Relaxed point defects in Y4Te5Po (Pmc21)

Each is one defect in a periodic cell, named by the atoms that it adds and removes. Nearby atoms may have rearranged, and its site needn't be the most stable one. Unless it was free, the lattice is the bulk crystal's, which may come from another functional.

One Te vacancy (Po6Te29Y24, charge +2), relaxed in r2SCAN+rVV10:
59
Lattice="0 11.8662 0 0 0 12.0418 12.821 0 0" pbc="T T T"
Y 6.396 5.211 0.17
Y 10.709 5.21 0.17
Y 2.14 5.128 0.301
Te 0.084 7.41 0.4
Te 4.189 7.41 0.392
Te 8.549 7.41 0.477
Te 6.402 2.352 1.402
Te 10.699 2.353 1.403
Te 2.141 2.272 1.473
Y 6.418 8.779 2.325
Y 10.682 8.783 2.321
Y 2.139 8.863 2.32
Po 4.295 11.22 2.697
Po 8.536 11.217 2.666
Po 12.781 11.219 2.7
Te 2.137 5.235 3.273
Te 6.393 5.294 3.316
Te 10.703 5.29 3.319
Y 4.299 2.932 3.701
Y 12.805 2.93 3.702
Y 8.553 2.973 3.674
Te 0.004 8.216 4.563
Te 4.281 8.216 4.562
Te 8.556 8.234 4.582
Te 2.141 1.392 5.52
Te 6.393 1.496 5.52
Te 10.71 1.493 5.523
Y 0.012 11.044 5.838
Y 4.284 11.048 5.83
Y 8.558 11.141 5.767
Y 2.138 6.556 5.935
Y 6.409 6.669 6.209
Y 10.69 6.665 6.211
Te 8.552 4.457 6.531
Te 0.049 4.462 6.609
Te 4.237 4.463 6.607
Te 6.461 9.546 7.394
Te 10.641 9.543 7.392
Te 2.14 9.115 7.645
Y 2.142 2.848 8.323
Y 6.426 3.037 8.363
Y 10.672 3.029 8.36
Po 4.311 0.556 8.727
Po 8.55 0.644 8.711
Po 12.797 0.556 8.731
Te 6.347 6.65 9.341
Te 10.769 6.654 9.345
Y 8.555 8.931 9.684
Y 4.449 9.152 9.741
Y 12.658 9.152 9.745
Te 0.087 3.714 10.559
Te 4.189 3.713 10.559
Te 8.549 3.696 10.594
Te 2.139 10.403 11.543
Te 6.464 10.423 11.587
Te 10.64 10.427 11.584
Y 8.547 0.835 11.839
Y 0.008 0.805 11.854
Y 4.264 0.802 11.854

One Po vacancy (Po5Te30Y24, charge +2), relaxed in r2SCAN+rVV10:
59
Lattice="0 11.8662 0 0 0 12.0418 12.821 0 0" pbc="T T T"
Y 2.135 5.131 0.17
Y 6.415 5.103 0.187
Y 10.695 5.134 0.168
Te 4.322 7.344 0.438
Te 8.5 7.346 0.437
Te 0.002 7.367 0.479
Te 6.413 2.25 1.441
Te 2.061 2.234 1.481
Te 10.765 2.234 1.48
Y 2.29 8.56 2.292
Y 10.53 8.56 2.296
Y 6.407 8.764 2.346
Po 4.179 11.141 2.669
Po 8.627 11.145 2.674
Te 6.411 5.302 3.302
Te 2.158 5.374 3.289
Te 10.657 5.375 3.289
Y 4.293 3.002 3.673
Y 8.532 2.995 3.671
Y 12.819 3.158 3.694
Te 0.002 8.652 4.385
Te 4.32 8.241 4.64
Te 8.505 8.241 4.639
Te 2.095 1.511 5.425
Te 10.723 1.511 5.426
Te 6.407 1.513 5.498
Y 4.273 11.132 5.81
Y 8.55 11.131 5.813
Y 0.003 11.244 6.028
Y 2.134 6.749 6.188
Y 10.676 6.747 6.194
Y 6.406 6.662 6.258
Te 4.249 4.475 6.505
Te 8.57 4.473 6.508
Te 0.001 4.567 6.506
Te 2.132 9.572 7.463
Te 6.406 9.556 7.453
Te 10.684 9.572 7.464
Y 2.148 3.1 8.344
Y 10.671 3.1 8.344
Y 6.408 3.07 8.359
Po 0.003 0.695 8.75
Po 4.259 0.654 8.696
Po 8.566 0.651 8.7
Te 2.171 6.569 9.314
Te 6.423 6.567 9.341
Te 10.672 6.569 9.313
Y 0.002 8.849 9.698
Y 4.282 8.909 9.702
Y 8.541 8.914 9.7
Te -0.001 3.649 10.591
Te 4.266 3.599 10.634
Te 8.555 3.598 10.635
Te 6.411 10.356 11.547
Te 2.064 10.348 11.628
Te 10.767 10.35 11.637
Y 4.255 0.728 11.846
Y 8.564 0.725 11.845
Y 0.002 0.768 11.771

One Y vacancy (Po6Te30Y23, charge -3), loosely relaxed in r2SCAN+rVV10:
59
Lattice="0 11.8662 0 0 0 12.0418 12.821 0 0" pbc="T T T"
Y 2.105 5.14 0.189
Y 10.724 5.135 0.192
Y 6.414 5.168 0.194
Te -0.001 7.422 0.498
Te 4.274 7.363 0.522
Te 8.55 7.366 0.521
Te 2.152 2.302 1.416
Te 6.414 2.299 1.386
Te 10.681 2.3 1.415
Y 2.112 8.847 2.313
Y 6.412 8.761 2.341
Y 10.707 8.846 2.315
Po 4.28 11.195 2.676
Po 8.516 11.197 2.678
Po 12.807 11.263 2.667
Te 2.11 5.29 3.332
Te 6.415 5.292 3.315
Te 10.713 5.288 3.335
Y 0.007 2.886 3.603
Y 4.247 2.978 3.616
Y 8.585 2.977 3.618
Te 4.272 8.239 4.6
Te 8.561 8.241 4.602
Te 0.005 8.252 4.61
Te 2.165 1.529 5.501
Te 6.413 1.522 5.493
Te 10.661 1.528 5.501
Y 4.278 11.134 5.802
Y 8.559 11.135 5.803
Y 0.007 11.151 5.79
Y 2.12 6.684 6.228
Y 6.408 6.68 6.223
Y 10.698 6.685 6.228
Te 0.003 4.448 6.491
Te 4.268 4.47 6.52
Te 8.559 4.469 6.519
Te 2.146 9.561 7.434
Te 6.411 9.554 7.448
Te 10.675 9.563 7.434
Y 2.079 3.04 8.39
Y 10.745 3.038 8.389
Y 6.412 3.091 8.365
Po 0.005 0.641 8.683
Po 4.287 0.673 8.683
Po 8.54 0.673 8.686
Te 2.137 6.61 9.342
Te 6.422 6.574 9.337
Te 10.708 6.614 9.342
Y 4.249 8.913 9.739
Y 8.576 8.916 9.739
Y 12.819 9.035 9.736
Te 4.267 3.629 10.62
Te 8.554 3.631 10.621
Te 0 3.613 10.654
Te 2.152 10.358 11.514
Te 6.413 10.372 11.541
Te 10.674 10.362 11.514
Y 4.185 0.737 11.829
Y 8.638 0.742 11.835

One interstitial Te atom (Po6Te31Y24, charge -2), loosely relaxed in r2SCAN+rVV10:
61
Lattice="0 11.8662 0 0 0 12.0418 12.821 0 0" pbc="T T T"
Y 2.134 5.161 0.238
Y 6.427 5.138 0.275
Y 10.641 5.148 0.255
Te 4.29 7.362 0.546
Te 8.535 7.382 0.547
Te 12.76 7.351 0.512
Te 2.136 2.279 1.431
Te 6.425 2.276 1.391
Te 10.654 2.305 1.38
Y 2.08 9.039 1.81
Y 6.454 8.838 2.38
Y 10.616 8.858 2.358
Po 4.434 11.26 2.552
Po 12.592 11.282 2.567
Po 8.509 11.25 2.717
Te 2.148 5.257 3.334
Te 6.493 5.14 3.368
Te 10.639 5.134 3.376
Y 8.554 2.82 3.633
Y 0.005 2.906 3.701
Y 4.279 2.907 3.704
Te 2.167 9.765 4.543
Te 12.357 8.08 4.645
Te 8.562 8.221 4.631
Te 4.774 8.054 4.701
Te 6.432 1.464 5.531
Te 10.684 1.467 5.531
Te 2.153 1.523 5.556
Y 4.353 11.065 5.884
Y 8.565 11.08 5.851
Y 12.778 11.064 5.856
Y 2.15 6.924 6.022
Y 10.588 6.558 6.343
Y 6.562 6.57 6.39
Te 8.559 4.3 6.519
Te 0.028 4.501 6.519
Te 4.272 4.508 6.523
Te 10.64 9.492 7.529
Te 6.478 9.51 7.553
Te 2.139 9.589 7.707
Y 6.393 3.083 8.387
Y 10.709 3.092 8.394
Y 2.139 3.173 8.368
Po 4.293 0.722 8.692
Po 8.563 0.682 8.7
Po 12.811 0.726 8.681
Te 2.147 6.509 9.322
Te 6.44 6.498 9.441
Te 10.64 6.492 9.411
Y 4.301 8.792 9.733
Y 12.786 8.783 9.708
Y 8.548 8.858 9.741
Te 4.272 3.646 10.668
Te 8.525 3.6 10.652
Te 12.805 3.65 10.67
Te 2.123 10.513 11.286
Te 6.426 10.328 11.518
Te 10.669 10.326 11.497
Y 8.537 0.703 11.809
Y 4.293 0.757 11.811
Y 12.769 0.761 11.802

One interstitial Y atom (Po6Te30Y25, charge +3), loosely relaxed in r2SCAN+rVV10:
61
Lattice="0 11.8662 0 0 0 12.0418 12.821 0 0" pbc="T T T"
Y 2.202 5.183 0.096
Y 10.616 5.179 0.101
Y 6.411 5.255 0.186
Te 4.257 7.475 0.499
Te 8.559 7.472 0.501
Te 12.816 7.416 0.644
Te 2.158 2.324 1.343
Te 10.67 2.321 1.343
Te 6.417 2.354 1.299
Y 6.41 8.846 2.32
Y 2.251 9.07 2.284
Y 10.566 9.076 2.281
Po 4.335 11.332 2.688
Po 8.456 11.333 2.688
Po 12.81 11.319 2.7
Te 2.558 5.122 3.282
Te 10.266 5.116 3.282
Te 6.412 5.228 3.328
Y -0.001 6.135 3.339
Y 0.001 2.603 3.595
Y 4.408 2.766 3.64
Y 8.41 2.767 3.642
Te 4.266 8.267 4.565
Te 8.563 8.265 4.563
Te 0.004 8.511 4.747
Te 2.178 1.546 5.52
Te 10.646 1.545 5.521
Te 6.41 1.478 5.59
Y 4.284 11.113 5.832
Y 8.552 11.112 5.831
Y 0.004 11.305 5.921
Y 6.407 6.705 6.2
Te -0.001 4.591 6.279
Y 2.248 6.754 6.332
Y 10.562 6.754 6.338
Te 4.298 4.479 6.495
Te 8.526 4.48 6.496
Te 6.411 9.573 7.437
Te 2.131 9.627 7.475
Te 10.688 9.627 7.476
Y 2.15 3.154 8.328
Y 10.665 3.152 8.332
Y 6.408 3.125 8.369
Po 4.263 0.711 8.673
Po 8.56 0.711 8.672
Po 0.002 0.776 8.698
Te 6.417 6.615 9.324
Te 2.124 6.628 9.36
Te 10.716 6.625 9.363
Y 4.299 8.947 9.696
Y 8.522 8.944 9.696
Y -0.001 8.966 9.658
Te 4.295 3.674 10.595
Te 8.521 3.674 10.595
Te 12.815 3.72 10.581
Te 2.115 10.406 11.483
Te 6.414 10.394 11.517
Te 10.708 10.406 11.483
Y 0 0.814 11.782
Y 4.277 0.772 11.763
Y 8.547 0.772 11.762

Te in place of one Y atom (Po6Te31Y23, charge +1), relaxed in r2SCAN+rVV10:
60
Lattice="0 11.8662 0 0 0 12.0418 12.821 0 0" pbc="T T T"
Y 2.137 5.181 0.159
Y 6.403 5.193 0.194
Y 10.691 5.186 0.195
Te 4.271 7.418 0.494
Te 8.545 7.425 0.498
Te 12.818 7.414 0.495
Te 6.424 2.329 1.439
Te 10.675 2.322 1.439
Te 2.144 2.347 1.47
Y 2.132 8.776 2.328
Y 6.414 8.775 2.354
Y 10.673 8.782 2.353
Po 0.001 11.202 2.669
Po 4.247 11.207 2.673
Po 8.533 11.204 2.67
Te 2.132 5.324 3.314
Te 6.439 5.338 3.306
Te 10.65 5.327 3.306
Y 8.552 2.971 3.669
Y 4.321 3.07 3.683
Y 12.776 3.074 3.689
Te 0.003 8.205 4.585
Te 4.268 8.208 4.585
Te 8.546 8.272 4.642
Te 2.137 1.413 5.393
Te 6.41 1.538 5.505
Te 10.688 1.538 5.509
Y 4.337 11.049 5.745
Y 12.77 11.046 5.751
Y 8.552 11.17 5.793
Y 6.38 6.686 6.212
Y 10.68 6.694 6.21
Y 2.129 6.667 6.258
Te 0.009 4.475 6.527
Te 4.265 4.465 6.523
Te 8.541 4.497 6.49
Te 2.136 9.59 7.412
Te 6.414 9.591 7.464
Te 10.684 9.59 7.464
Te 2.148 2.377 8.149
Y 6.431 3.212 8.373
Y 10.661 3.224 8.374
Po 4.454 0.581 8.651
Po 12.652 0.602 8.654
Po 8.55 0.72 8.693
Te 6.423 6.587 9.329
Te 10.685 6.583 9.328
Te 2.147 6.631 9.367
Y 0.036 8.877 9.706
Y 4.237 8.88 9.708
Y 8.549 8.901 9.717
Te 4.278 3.617 10.624
Te 12.808 3.629 10.631
Te 8.54 3.66 10.647
Te 2.137 10.433 11.499
Te 6.392 10.391 11.528
Te 10.707 10.389 11.517
Y 8.547 0.766 11.84
Y 0 0.808 11.896
Y 4.277 0.798 11.895

Te in place of one Y atom (Po6Te31Y23, charge -1), loosely relaxed in r2SCAN+rVV10:
60
Lattice="0 11.8662 0 0 0 12.0418 12.821 0 0" pbc="T T T"
Y 2.137 5.201 0.124
Y 6.455 5.211 0.224
Y 10.648 5.208 0.224
Te 4.291 7.406 0.481
Te 12.802 7.407 0.482
Te 8.545 7.454 0.479
Te 6.396 2.317 1.428
Te 10.705 2.314 1.427
Te 2.138 2.373 1.433
Y 2.135 8.742 2.338
Y 6.41 8.782 2.35
Y 10.68 8.78 2.352
Po 4.266 11.178 2.579
Po 12.801 11.173 2.577
Po 8.538 11.217 2.676
Te 2.135 5.347 3.292
Te 6.428 5.319 3.298
Te 10.658 5.315 3.3
Y 8.55 2.959 3.647
Y 0.015 3.036 3.721
Y 4.264 3.039 3.72
Te 0.012 8.233 4.583
Te 4.265 8.235 4.584
Te 8.546 8.256 4.617
Te 2.132 1.471 5.445
Te 6.4 1.533 5.501
Te 10.693 1.533 5.503
Y 0.045 11.135 5.656
Y 4.233 11.136 5.656
Y 8.551 11.154 5.775
Y 6.371 6.665 6.193
Y 10.71 6.665 6.195
Y 2.131 6.623 6.272
Te 8.543 4.481 6.495
Te 0.003 4.484 6.564
Te 4.267 4.482 6.565
Te 2.131 9.576 7.382
Te 6.397 9.587 7.383
Te 10.695 9.578 7.382
Y 6.409 3.187 8.344
Y 10.678 3.19 8.345
Po 4.53 0.421 8.66
Po 12.563 0.429 8.667
Po 8.548 0.699 8.679
Te 2.142 1.944 9.337
Te 6.452 6.637 9.313
Te 10.658 6.637 9.329
Te 2.148 6.688 9.375
Y 0.004 8.947 9.683
Y 4.267 8.953 9.685
Y 8.543 8.966 9.674
Te 8.544 3.645 10.623
Te 4.394 3.724 10.622
Te 12.699 3.724 10.615
Te 2.135 10.334 11.55
Te 6.41 10.388 11.56
Te 10.675 10.379 11.552
Y 0.1 0.813 11.779
Y 4.171 0.815 11.789
Y 8.546 0.768 11.849

Po in place of one Y atom (Po7Te30Y23, charge +1), loosely relaxed in r2SCAN+rVV10:
60
Lattice="0 11.8662 0 0 0 12.0418 12.821 0 0" pbc="T T T"
Y 2.13 5.186 0.176
Y 6.398 5.193 0.203
Y 10.679 5.187 0.199
Te 4.263 7.415 0.501
Te 8.537 7.416 0.504
Te 12.806 7.41 0.5
Te 6.414 2.324 1.436
Te 10.67 2.317 1.436
Te 2.133 2.338 1.461
Y 2.121 8.773 2.337
Y 6.405 8.774 2.361
Y 10.662 8.777 2.361
Po 4.243 11.198 2.679
Po 8.527 11.204 2.674
Po 12.804 11.192 2.674
Te 2.125 5.318 3.318
Te 6.422 5.323 3.312
Te 10.643 5.315 3.31
Y 4.304 3.048 3.68
Y 8.543 2.961 3.671
Y 12.775 3.053 3.682
Te 4.257 8.206 4.595
Te 12.812 8.202 4.595
Te 8.534 8.266 4.64
Te 2.126 1.413 5.402
Te 6.398 1.531 5.508
Te 10.682 1.531 5.51
Y 12.763 11.046 5.762
Y 4.322 11.051 5.76
Y 8.543 11.162 5.797
Y 6.373 6.679 6.215
Y 10.663 6.688 6.212
Y 2.117 6.672 6.263
Te 4.256 4.464 6.519
Te 8.531 4.489 6.494
Te 12.812 4.47 6.517
Te 2.123 9.592 7.424
Te 6.412 9.569 7.459
Te 10.667 9.567 7.461
Po 2.122 2.457 8.21
Y 6.423 3.197 8.376
Y 10.644 3.207 8.377
Po 4.458 0.57 8.676
Po 12.614 0.581 8.68
Po 8.538 0.713 8.693
Te 6.409 6.577 9.333
Te 10.679 6.57 9.331
Te 2.139 6.63 9.374
Y 0.021 8.876 9.711
Y 4.233 8.884 9.711
Y 8.538 8.888 9.718
Te 4.269 3.616 10.634
Te 12.804 3.621 10.638
Te 8.531 3.652 10.652
Te 2.128 10.42 11.509
Te 6.389 10.379 11.539
Te 10.689 10.374 11.529
Y 8.538 0.757 11.84
Y 4.268 0.782 11.898
Y 12.81 0.785 11.899

Po in place of one Y atom (Po7Te30Y23, charge -1), loosely relaxed in r2SCAN+rVV10:
60
Lattice="0 11.8662 0 0 0 12.0418 12.821 0 0" pbc="T T T"
Y 2.13 5.204 0.132
Y 6.446 5.216 0.231
Y 10.634 5.214 0.232
Te 4.282 7.411 0.479
Te 12.794 7.408 0.481
Te 8.533 7.456 0.482
Te 6.393 2.318 1.429
Te 10.691 2.314 1.429
Te 2.125 2.373 1.428
Y 2.125 8.747 2.336
Y 6.396 8.785 2.353
Y 10.673 8.781 2.353
Po 4.252 11.181 2.587
Po 12.794 11.175 2.585
Po 8.529 11.214 2.677
Te 2.122 5.342 3.297
Te 6.424 5.317 3.301
Te 10.646 5.314 3.302
Y 8.542 2.952 3.647
Y 0.002 3.031 3.72
Y 4.256 3.036 3.715
Te 0.007 8.234 4.587
Te 4.25 8.236 4.589
Te 8.538 8.248 4.607
Te 2.121 1.465 5.433
Te 6.392 1.533 5.497
Te 10.68 1.529 5.5
Y 0.028 11.132 5.668
Y 4.229 11.134 5.667
Y 8.539 11.148 5.774
Y 6.36 6.661 6.192
Y 10.702 6.659 6.193
Y 2.122 6.627 6.277
Te 8.533 4.482 6.49
Te 4.256 4.477 6.562
Te 12.818 4.48 6.563
Te 2.122 9.585 7.391
Te 6.394 9.567 7.376
Te 10.675 9.556 7.373
Y 6.405 3.182 8.342
Y 10.661 3.186 8.342
Po 4.573 0.425 8.665
Po 12.501 0.431 8.673
Po 8.536 0.695 8.68
Po 2.132 2.003 9.276
Te 6.444 6.637 9.319
Te 10.643 6.632 9.332
Te 2.135 6.689 9.381
Y 12.806 8.946 9.681
Y 4.263 8.953 9.683
Y 8.535 8.962 9.668
Te 8.535 3.644 10.627
Te 4.394 3.725 10.629
Te 12.68 3.729 10.623
Te 2.124 10.339 11.539
Te 6.405 10.381 11.56
Te 10.661 10.377 11.554
Y 0.08 0.807 11.783
Y 4.172 0.809 11.794
Y 8.536 0.765 11.849

Y in place of one Te atom (Po6Te29Y25, charge +1), relaxed in r2SCAN+rVV10:
60
Lattice="0 11.8662 0 0 0 12.0418 12.821 0 0" pbc="T T T"
Y 6.411 5.193 0.224
Y 2.191 5.059 0.307
Y 10.633 5.117 0.285
Te 4.235 7.378 0.512
Te 8.554 7.385 0.508
Te 6.411 2.301 1.424
Te 2.125 2.23 1.503
Te 10.7 2.249 1.494
Y 6.401 8.7 2.357
Y 2.231 8.589 2.539
Y 10.597 8.605 2.476
Po 0.004 10.949 2.564
Po 4.253 11.122 2.647
Po 8.554 11.127 2.64
Te 2.124 5.299 3.355
Te 6.395 5.271 3.359
Te 10.668 5.31 3.354
Y 4.282 2.97 3.701
Y 8.539 2.976 3.695
Y 12.816 3.019 3.743
Te 8.483 8.2 4.647
Te 4.341 8.201 4.671
Te 12.815 8.151 4.652
Te 2.119 1.495 5.502
Te 10.683 1.495 5.502
Te 6.4 1.561 5.522
Y 4.327 11.15 5.74
Y 12.809 11.107 5.691
Y 8.458 11.15 5.723
Y 6.411 6.645 6.307
Y 2.134 6.655 6.26
Y 10.667 6.656 6.26
Te 4.253 4.458 6.597
Te 8.563 4.453 6.598
Te 12.814 4.467 6.606
Te 2.249 9.585 7.3
Te 10.519 9.596 7.259
Te 6.399 9.554 7.451
Y 2.153 3.036 8.385
Y 6.407 3.046 8.418
Y 10.66 3.022 8.381
Po 4.263 0.622 8.724
Po 8.541 0.615 8.723
Po 0.001 0.713 8.693
Y 12.76 9.481 9.113
Te 6.422 6.583 9.387
Te 2.013 6.763 9.496
Te 10.859 6.81 9.516
Y 4.315 8.948 9.701
Y 8.528 8.96 9.697
Te 4.257 3.624 10.653
Te 8.569 3.627 10.655
Te 12.818 3.676 10.667
Te 2.057 10.295 11.486
Te 10.781 10.255 11.507
Te 6.406 10.345 11.567
Y 0.145 7.914 11.674
Y 4.281 0.725 11.854
Y 8.553 0.717 11.859
Y 12.808 0.771 11.873

Y in place of one Te atom (Po6Te29Y25, charge +3), loosely relaxed in r2SCAN+rVV10:
60
Lattice="0 11.8662 0 0 0 12.0418 12.821 0 0" pbc="T T T"
Y 6.385 5.26 0.184
Y 10.722 5.251 0.189
Y 2.139 5.056 0.402
Te 0.124 7.404 0.399
Te 4.166 7.411 0.413
Te 8.552 7.431 0.497
Te 6.373 2.407 1.355
Te 10.712 2.402 1.364
Te 2.143 2.211 1.469
Y 6.443 8.823 2.328
Y 10.665 8.831 2.322
Y 2.144 8.954 2.305
Po 4.342 11.27 2.657
Po 8.542 11.293 2.701
Po 12.745 11.267 2.655
Te 2.125 5.148 3.3
Te 6.367 5.302 3.348
Te 10.73 5.299 3.348
Y 12.796 2.913 3.647
Y 8.549 3.012 3.642
Y 4.299 2.927 3.651
Te 4.293 8.297 4.548
Te 0.001 8.297 4.552
Te 8.554 8.255 4.579
Te 2.141 1.303 5.432
Te 6.405 1.587 5.525
Te 10.693 1.576 5.522
Y 2.155 6.633 5.769
Y 4.422 11.142 5.75
Y 12.686 11.136 5.763
Y 8.551 11.164 5.781
Y 6.402 6.691 6.213
Y 10.713 6.689 6.207
Te 8.56 4.497 6.534
Te 0.138 4.523 6.699
Te 4.135 4.538 6.729
Te 6.47 9.546 7.406
Te 10.63 9.545 7.403
Te 2.137 8.675 8.002
Y 2.156 2.478 8.208
Y 6.454 3.098 8.381
Y 10.667 3.085 8.377
Po 4.381 0.466 8.724
Po 12.743 0.469 8.725
Po 8.555 0.693 8.705
Y 2.072 5.792 9.024
Te 6.35 6.66 9.36
Te 10.79 6.658 9.358
Y 8.555 8.961 9.708
Y 4.526 9.175 9.835
Y 12.584 9.19 9.843
Te 0.156 3.747 10.54
Te 4.102 3.762 10.518
Te 8.547 3.742 10.601
Te 2.135 10.447 11.544
Te 6.507 10.467 11.627
Te 10.583 10.47 11.622
Y 4.258 0.812 11.846
Y 8.543 0.891 11.842
Y 0.007 0.817 11.851

Y in place of one Te atom (Po6Te29Y25, charge +5), loosely relaxed in r2SCAN+rVV10:
60
Lattice="0 11.8662 0 0 0 12.0418 12.821 0 0" pbc="T T T"
Y 6.396 5.229 0.229
Y 10.637 5.243 0.151
Te 4.047 7.344 0.191
Y 1.975 5.047 0.366
Te 0.021 7.398 0.455
Te 8.494 7.447 0.478
Te 6.385 2.37 1.403
Te 10.688 2.409 1.394
Te 2.095 2.216 1.471
Y 10.658 8.783 2.337
Y 2.087 8.908 2.296
Y 6.438 8.815 2.378
Po 12.734 11.248 2.644
Po 4.289 11.225 2.69
Po 8.537 11.249 2.701
Te 2.165 5.207 3.238
Te 6.299 5.339 3.307
Te 10.685 5.349 3.312
Y 4.272 2.889 3.617
Y 12.765 2.97 3.68
Y 8.53 3.055 3.652
Te 0.003 8.312 4.618
Te 4.201 8.262 4.567
Te 8.552 8.261 4.587
Te 2.133 1.385 5.48
Te 6.384 1.553 5.484
Te 10.631 1.569 5.495
Y 12.674 11.199 5.73
Y 2.017 6.502 5.799
Y 4.367 11.134 5.76
Y 8.548 11.164 5.776
Y 6.408 6.73 6.103
Y 10.665 6.684 6.22
Te 8.492 4.486 6.536
Te 12.814 4.443 6.59
Te 4.182 4.509 6.706
Te 6.453 9.581 7.371
Te 10.667 9.561 7.385
Te 2.225 8.438 8.082
Y 1.999 2.717 8.264
Y 6.456 2.929 8.321
Y 10.624 3.015 8.339
Po 12.79 0.444 8.705
Po 4.244 0.56 8.7
Po 8.561 0.608 8.744
Y 3.742 6.101 9.274
Te 6.514 6.752 9.338
Te 10.68 6.681 9.355
Y 8.617 9.089 9.693
Y 12.592 9.096 9.825
Y 4.529 9.487 9.778
Te 0.045 3.751 10.483
Te 4.155 3.569 10.648
Te 8.472 3.719 10.572
Te 2.101 10.442 11.545
Te 10.619 10.458 11.637
Te 6.519 10.456 11.69
Y 12.789 0.834 11.822
Y 4.244 0.74 11.936
Y 8.556 0.888 11.879

Y in place of one Te atom (Po6Te29Y25, charge +2, atomic moments summing to 0.6 μB), loosely relaxed in r2SCAN+rVV10:
60
Lattice="0 11.8662 0 0 0 12.0418 12.821 0 0" pbc="T T T"
Y 6.401 5.175 0.224
Y 2.209 5.053 0.308
Y 10.616 5.144 0.282
Te 4.242 7.374 0.502
Te 8.505 7.382 0.497
Te 6.412 2.286 1.437
Te 2.132 2.221 1.508
Te 10.696 2.26 1.488
Y 10.593 8.599 2.432
Y 6.397 8.705 2.362
Y 2.24 8.594 2.517
Po -0.001 10.949 2.566
Po 8.551 11.118 2.644
Po 4.252 11.117 2.655
Te 10.683 5.314 3.344
Te 2.121 5.302 3.354
Te 6.392 5.273 3.355
Y -0.001 3.024 3.743
Y 4.281 2.981 3.707
Y 8.541 2.985 3.696
Te 8.491 8.196 4.641
Te 12.814 8.163 4.643
Te 4.335 8.197 4.671
Te 2.124 1.499 5.507
Te 10.679 1.5 5.502
Te 6.401 1.558 5.517
Y 12.81 11.122 5.688
Y 8.468 11.151 5.729
Y 4.327 11.147 5.753
Y 2.127 6.66 6.255
Y 6.411 6.651 6.302
Y 10.671 6.662 6.254
Te 4.254 4.464 6.593
Te 8.566 4.461 6.595
Te 12.811 4.469 6.603
Te 2.233 9.591 7.304
Te 10.528 9.597 7.262
Te 6.402 9.558 7.453
Y 2.148 3.034 8.38
Y 6.409 3.041 8.41
Y 10.661 3.023 8.38
Po 4.261 0.628 8.727
Po 8.547 0.619 8.728
Po 12.812 0.711 8.707
Y 12.755 9.462 9.146
Te 6.423 6.587 9.385
Te 2.034 6.749 9.488
Te 10.851 6.794 9.509
Y 4.31 8.945 9.698
Y 8.535 8.95 9.699
Te 4.259 3.621 10.647
Te 8.567 3.634 10.647
Te 12.817 3.696 10.684
Te 2.057 10.291 11.494
Te 10.788 10.252 11.519
Te 6.41 10.342 11.569
Y 0.159 7.862 11.689
Y 4.282 0.725 11.86
Y 8.557 0.722 11.863
Y 12.812 0.782 11.881

Y in place of one Te atom (Po6Te29Y25, charge +4, atomic moments summing to 0.7 μB), loosely relaxed in r2SCAN+rVV10:
60
Lattice="0 11.8662 0 0 0 12.0418 12.821 0 0" pbc="T T T"
Y 10.713 5.248 0.175
Y 6.391 5.256 0.175
Y 2.14 5.065 0.399
Te 0.123 7.402 0.394
Te 4.152 7.404 0.391
Te 8.553 7.426 0.485
Te 6.378 2.404 1.364
Te 10.715 2.401 1.37
Te 2.142 2.213 1.471
Y 6.451 8.821 2.329
Y 10.662 8.817 2.327
Y 2.145 8.952 2.3
Po 4.344 11.262 2.664
Po 8.534 11.283 2.7
Po 12.737 11.263 2.673
Te 2.126 5.162 3.281
Te 6.35 5.317 3.335
Te 10.747 5.308 3.341
Y 8.55 3.033 3.647
Y 4.296 2.924 3.659
Y 12.801 2.91 3.657
Te 0.005 8.292 4.556
Te 4.289 8.298 4.557
Te 8.556 8.256 4.581
Te 2.143 1.318 5.456
Te 6.411 1.592 5.518
Te 10.695 1.579 5.522
Y 2.148 6.618 5.755
Y 4.421 11.145 5.758
Y 12.703 11.133 5.775
Y 8.557 11.169 5.783
Y 6.402 6.695 6.203
Y 10.706 6.691 6.2
Te 8.556 4.5 6.528
Te 0.146 4.522 6.725
Te 4.131 4.536 6.741
Te 6.475 9.547 7.396
Te 10.627 9.543 7.397
Te 2.133 8.711 7.953
Y 2.148 2.488 8.249
Y 6.455 3.077 8.365
Y 10.648 3.063 8.36
Po 4.381 0.466 8.73
Po 12.727 0.471 8.735
Po 8.55 0.676 8.713
Y 2.081 5.842 9.059
Te 6.34 6.664 9.352
Te 10.812 6.657 9.352
Y 8.558 8.962 9.702
Y 4.526 9.186 9.821
Y 12.581 9.201 9.83
Te 0.151 3.724 10.529
Te 4.113 3.744 10.516
Te 8.549 3.744 10.59
Te 2.139 10.445 11.548
Te 6.512 10.458 11.631
Te 10.588 10.463 11.636
Y 8.545 0.892 11.849
Y 0.007 0.803 11.862
Y 4.263 0.805 11.854
